Relaxed surfaces of In2O3 (R-3c)

Miller indices refer to the conventional cell with roughly a = 5.5 Å, c = 14.5 Å. A slab's termination, or an adsorbate's site, needn't be the most stable one. Unless it was free, the lattice is the bulk crystal's, which may come from another functional.

A (0001) slab with H2O added as an adsorbate (2 H, 24 In and 37 O atoms), relaxed in r2SCAN with the first 18 atoms held:
63
Lattice="0 9.5396 0 -8.2615 4.7698 0 0 0 23.3573" pbc="T T F"
In -2.769 4.775 6.673
O -4.751 4.888 6.748
In -5.523 9.545 6.675
In -0.015 9.545 6.673
O -7.505 9.658 6.749
O -1.998 9.658 6.748
O -1.863 3.01 6.756
O -7.182 6.43 6.762
O -1.674 6.431 6.762
O -4.617 7.78 6.757
O -4.428 11.201 6.763
O -7.371 12.549 6.757
In -5.515 3.185 7.666
In -0.007 3.185 7.666
In -2.761 7.955 7.666
In -2.76 1.595 8.153
In -5.514 6.364 8.153
In -0.006 6.364 8.153
O -0.823 1.705 9.168
O -3.83 3.216 9.179
O -6.375 4.633 9.188
O -0.87 4.62 9.178
O -3.584 6.47 9.173
O -6.592 7.98 9.164
O -1.086 7.974 9.171
O -3.615 9.398 9.183
O -6.332 11.244 9.163
In -2.754 4.772 10.183
In -5.51 9.541 10.164
In -0.013 9.539 10.164
In -5.513 3.188 10.678
In 0 3.18 10.673
In -2.766 7.946 10.72
O -4.685 8.084 11.646
O -1.863 3.309 11.723
O -4.437 4.734 11.728
O -1.934 6.214 11.658
O -7.469 6.273 11.746
O -7.195 9.511 11.678
O -1.668 9.535 11.656
O -4.7 11.032 11.682
O -7.406 12.863 11.66
In -0.011 6.344 12.698
In -5.498 6.365 12.742
In -2.763 11.114 12.69
In -2.748 4.803 13.218
In -5.524 9.517 13.178
In -0.008 9.502 13.17
O -3.666 9.703 14.031
O -3.487 3.068 14.113
In -0.026 3.12 14.088
In -5.474 3.162 14.104
O -6.414 4.92 14.102
O -0.881 4.914 14.108
O -3.816 6.333 14.14
O -6.297 7.828 14.119
O -0.789 7.802 14.055
O -6.592 11.06 14.077
O -1.112 1.435 14.209
In -2.744 7.985 14.502
H -1.78 10.045 15.67
O -1.963 9.257 16.249
H -1.086 8.911 16.459

A (0001) slab with H2O added as an adsorbate (2 H, 24 In and 37 O atoms), relaxed in r2SCAN with the first 18 atoms held:
63
Lattice="0 9.5396 0 -8.2615 4.7698 0 0 0 23.3573" pbc="T T F"
In -2.769 4.775 6.673
O -4.751 4.888 6.748
In -5.523 9.545 6.675
In -0.015 9.545 6.673
O -7.505 9.658 6.749
O -1.998 9.658 6.748
O -1.863 3.01 6.756
O -7.182 6.43 6.762
O -1.674 6.431 6.762
O -4.617 7.78 6.757
O -4.428 11.201 6.763
O -7.371 12.549 6.757
In -5.515 3.185 7.666
In -0.007 3.185 7.666
In -2.761 7.955 7.666
In -2.76 1.595 8.153
In -5.514 6.364 8.153
In -0.006 6.364 8.153
O -0.832 1.71 9.178
O -3.85 3.188 9.156
O -6.355 4.634 9.188
O -0.877 4.655 9.203
O -3.555 6.471 9.175
O -6.587 7.995 9.172
O -1.086 7.983 9.173
O -3.631 9.388 9.157
O -6.347 11.251 9.164
In -2.788 4.73 10.126
In -8.257 4.771 10.183
In -5.518 9.566 10.177
In -2.756 7.976 10.633
In -8.259 7.98 10.697
In -5.508 3.18 10.766
O -1.899 3.382 11.64
O -4.358 4.818 11.61
O -7.442 6.254 11.636
O -4.639 10.977 11.61
O -7.43 12.875 11.632
O -4.617 8.088 11.689
O -7.183 9.53 11.722
O -1.687 9.477 11.756
O -2.031 6.5 12.044
In -5.519 6.362 12.587
In -2.744 1.61 12.733
In -8.167 11.168 12.823
In -2.77 4.711 13.2
In -8.118 4.792 13.242
In -5.447 9.582 13.219
In -2.544 7.987 13.737
O -1.003 1.571 14.035
O -3.603 3.056 14.021
O -6.203 4.901 13.963
O -0.912 4.949 14.115
O -6.213 7.821 14.074
O -3.573 9.658 14.068
O -6.484 11.103 14.11
O -3.804 6.358 14.2
O -0.606 7.892 14.211
In -8.189 7.999 14.246
In -5.486 3.181 14.882
H -4.334 6.286 15.005
O -5.393 3.694 16.811
H -5.054 2.991 17.371

A (0001) slab with NH3 added as an adsorbate (3 H, 24 In, 1 N and 36 O atoms), relaxed in r2SCAN with the first 18 atoms held:
64
Lattice="0 9.5396 0 -8.2615 4.7698 0 0 0 23.3573" pbc="T T F"
In -2.769 4.775 6.673
O -4.751 4.888 6.748
In -5.523 9.545 6.675
In -0.015 9.545 6.673
O -7.505 9.658 6.749
O -1.998 9.658 6.748
O -1.863 3.01 6.756
O -7.182 6.43 6.762
O -1.674 6.431 6.762
O -4.617 7.78 6.757
O -4.428 11.201 6.763
O -7.371 12.549 6.757
In -5.515 3.185 7.666
In -0.007 3.185 7.666
In -2.761 7.955 7.666
In -2.76 1.595 8.153
In -5.514 6.364 8.153
In -0.006 6.364 8.153
O -0.829 1.701 9.179
O -3.829 3.21 9.171
O -6.366 4.629 9.183
O -0.875 4.629 9.19
O -3.572 6.474 9.167
O -6.588 7.986 9.162
O -1.082 7.987 9.162
O -3.62 9.394 9.169
O -6.338 11.245 9.172
In -2.763 4.774 10.184
In -5.51 9.546 10.167
In -8.26 14.306 10.168
In -5.505 3.181 10.725
In -0.007 3.18 10.67
In -2.759 7.958 10.664
O -4.659 10.993 11.645
O -7.433 12.871 11.64
O -1.88 3.333 11.721
O -4.405 4.765 11.659
O -7.443 6.26 11.682
O -1.941 6.296 11.739
O -4.639 8.094 11.675
O -7.2 9.496 11.691
O -1.694 9.482 11.739
In -5.492 6.359 12.708
In -8.244 11.138 12.704
In -2.772 11.137 12.741
In -8.229 4.778 13.179
In -2.787 4.761 13.22
In -5.486 9.545 13.181
O -6.369 4.939 14.05
In -8.257 7.972 14.035
In -2.687 7.951 14.024
O -6.569 11.07 14.032
O -1.073 1.526 14.091
O -0.914 4.969 14.109
O -3.827 6.321 14.111
O -6.273 7.846 14.094
O -3.639 9.7 14.114
O -3.559 3.07 14.151
O -0.692 7.857 14.201
In -5.521 12.719 14.545
H -7.711 12.538 15.857
N -6.838 12.637 16.398
H -6.741 11.818 16.985
H -6.902 13.466 16.976

A (0001) slab with NH3 added as an adsorbate (3 H, 24 In, 1 N and 36 O atoms), relaxed in r2SCAN with the first 18 atoms held:
64
Lattice="0 9.5396 0 -8.2615 4.7698 0 0 0 23.3573" pbc="T T F"
In -2.769 4.775 6.673
O -4.751 4.888 6.748
In -5.523 9.545 6.675
In -0.015 9.545 6.673
O -7.505 9.658 6.749
O -1.998 9.658 6.748
O -1.863 3.01 6.756
O -7.182 6.43 6.762
O -1.674 6.431 6.762
O -4.617 7.78 6.757
O -4.428 11.201 6.763
O -7.371 12.549 6.757
In -5.515 3.185 7.666
In -0.007 3.185 7.666
In -2.761 7.955 7.666
In -2.76 1.595 8.153
In -5.514 6.364 8.153
In -0.006 6.364 8.153
O -0.849 1.679 9.198
O -3.831 3.2 9.17
O -6.33 4.622 9.173
O -0.888 4.62 9.181
O -3.569 6.477 9.157
O -6.601 7.973 9.158
O -1.088 8.004 9.179
O -3.612 9.39 9.181
O -6.351 11.256 9.177
In -8.204 4.763 10.114
In -2.775 4.764 10.184
In -5.521 9.544 10.159
In -0.046 3.18 10.684
In -2.779 7.949 10.661
In -5.503 3.177 10.77
O -4.414 4.8 11.626
O -7.49 6.229 11.627
O -7.212 9.499 11.637
O -4.651 10.983 11.626
O -7.497 12.901 11.606
O -1.932 6.282 11.702
O -4.665 8.113 11.676
O -1.914 3.326 11.753
O -1.87 9.298 12.087
In -8.256 11.122 12.617
In -5.51 6.388 12.697
In -2.855 1.663 12.862
In -8.197 4.826 13.174
In -2.847 4.807 13.241
In -5.541 9.588 13.188
In -2.735 8.129 13.885
O -6.602 11.174 13.894
O -6.328 4.932 13.974
O -3.803 6.453 14.038
O -1.084 1.541 14.114
O -0.948 5.025 14.089
O -6.345 7.872 14.054
O -3.682 3.16 14.175
In -0.061 3.249 14.152
O -3.766 9.806 14.244
O -0.703 7.902 14.293
In -5.619 12.735 14.826
H -0.182 7.794 15.156
N -7.067 12.661 16.349
H -7.025 11.803 16.887
H -7.035 13.424 17.017

A (0001) slab with NH3 added as an adsorbate (3 H, 24 In, 1 N and 36 O atoms), relaxed in r2SCAN with the first 18 atoms held:
64
Lattice="0 9.5396 0 -8.2615 4.7698 0 0 0 23.3573" pbc="T T F"
In -2.769 4.775 6.673
O -4.751 4.888 6.748
In -5.523 9.545 6.675
In -0.015 9.545 6.673
O -7.505 9.658 6.749
O -1.998 9.658 6.748
O -1.863 3.01 6.756
O -7.182 6.43 6.762
O -1.674 6.431 6.762
O -4.617 7.78 6.757
O -4.428 11.201 6.763
O -7.371 12.549 6.757
In -5.515 3.185 7.666
In -0.007 3.185 7.666
In -2.761 7.955 7.666
In -2.76 1.595 8.153
In -5.514 6.364 8.153
In -0.006 6.364 8.153
O -0.829 1.7 9.178
O -3.829 3.21 9.173
O -6.365 4.628 9.185
O -0.875 4.629 9.19
O -3.573 6.474 9.168
O -6.588 7.985 9.163
O -1.082 7.986 9.163
O -3.62 9.393 9.171
O -6.339 11.245 9.173
In -2.762 4.775 10.186
In -5.511 9.544 10.168
In -8.261 14.306 10.17
In -5.506 3.179 10.723
In -0.009 3.18 10.669
In -2.758 7.956 10.665
O -4.66 10.993 11.649
O -7.431 12.87 11.644
O -1.881 3.332 11.719
O -4.406 4.759 11.665
O -7.444 6.26 11.683
O -1.941 6.295 11.742
O -4.638 8.092 11.677
O -7.2 9.493 11.695
O -1.694 9.481 11.739
In -5.493 6.355 12.707
In -8.243 11.137 12.707
In -2.77 11.136 12.74
In -8.23 4.773 13.18
In -2.783 4.758 13.221
In -5.484 9.543 13.181
In -2.69 7.947 14.027
In -8.253 7.97 14.033
O -6.566 11.068 14.034
O -1.071 1.526 14.091
O -6.371 4.938 14.054
O -0.911 4.965 14.111
O -3.828 6.315 14.113
O -6.269 7.843 14.096
O -3.637 9.699 14.116
O -3.553 3.067 14.153
O -0.693 7.855 14.201
In -5.516 12.718 14.532
H -7.678 12.533 15.914
N -6.791 12.675 16.416
H -6.847 4.006 16.931
H -6.665 11.904 17.059

A (0001) slab (24 In and 36 O atoms), relaxed in r2SCAN with the first 18 atoms held:
60
Lattice="0 9.5396 0 -8.2615 4.7698 0 0 0 23.3573" pbc="T T F"
In -2.769 4.775 6.673
O -4.751 4.888 6.748
In -5.523 9.545 6.675
In -0.015 9.545 6.673
O -7.505 9.658 6.749
O -1.998 9.658 6.748
O -1.863 3.01 6.756
O -7.182 6.43 6.762
O -1.674 6.431 6.762
O -4.617 7.78 6.757
O -4.428 11.201 6.763
O -7.371 12.549 6.757
In -5.515 3.185 7.666
In -0.007 3.185 7.666
In -2.761 7.955 7.666
In -2.76 1.595 8.153
In -5.514 6.364 8.153
In -0.006 6.364 8.153
O -0.826 1.704 9.171
O -3.834 3.212 9.17
O -6.374 4.627 9.181
O -0.867 4.627 9.181
O -3.58 6.474 9.172
O -6.588 7.982 9.17
O -1.081 7.982 9.17
O -3.621 9.397 9.181
O -6.334 11.243 9.171
In -0.004 0.002 10.174
In -2.758 4.772 10.174
In -5.512 9.542 10.174
In -5.512 3.182 10.686
In -0.005 3.182 10.685
In -2.759 7.952 10.686
O -1.896 3.328 11.68
O -4.436 4.742 11.69
O -7.445 6.25 11.688
O -1.937 6.251 11.688
O -4.651 8.098 11.679
O -7.191 9.512 11.691
O -1.683 9.512 11.691
O -4.691 11.02 11.689
O -7.404 12.867 11.679
In -5.511 6.36 12.707
In -0.003 6.36 12.707
In -2.757 11.13 12.708
In -2.756 4.769 13.193
In -5.51 9.539 13.194
In -0.002 9.539 13.193
O -1.088 1.524 14.097
O -3.519 3.067 14.112
O -6.408 4.945 14.104
O -0.901 4.945 14.104
O -3.842 6.294 14.096
O -6.273 7.836 14.111
O -0.766 7.837 14.111
O -3.655 9.715 14.104
O -6.596 11.063 14.097
In -5.502 3.179 14.186
In -8.256 7.949 14.187
In -2.748 7.949 14.187
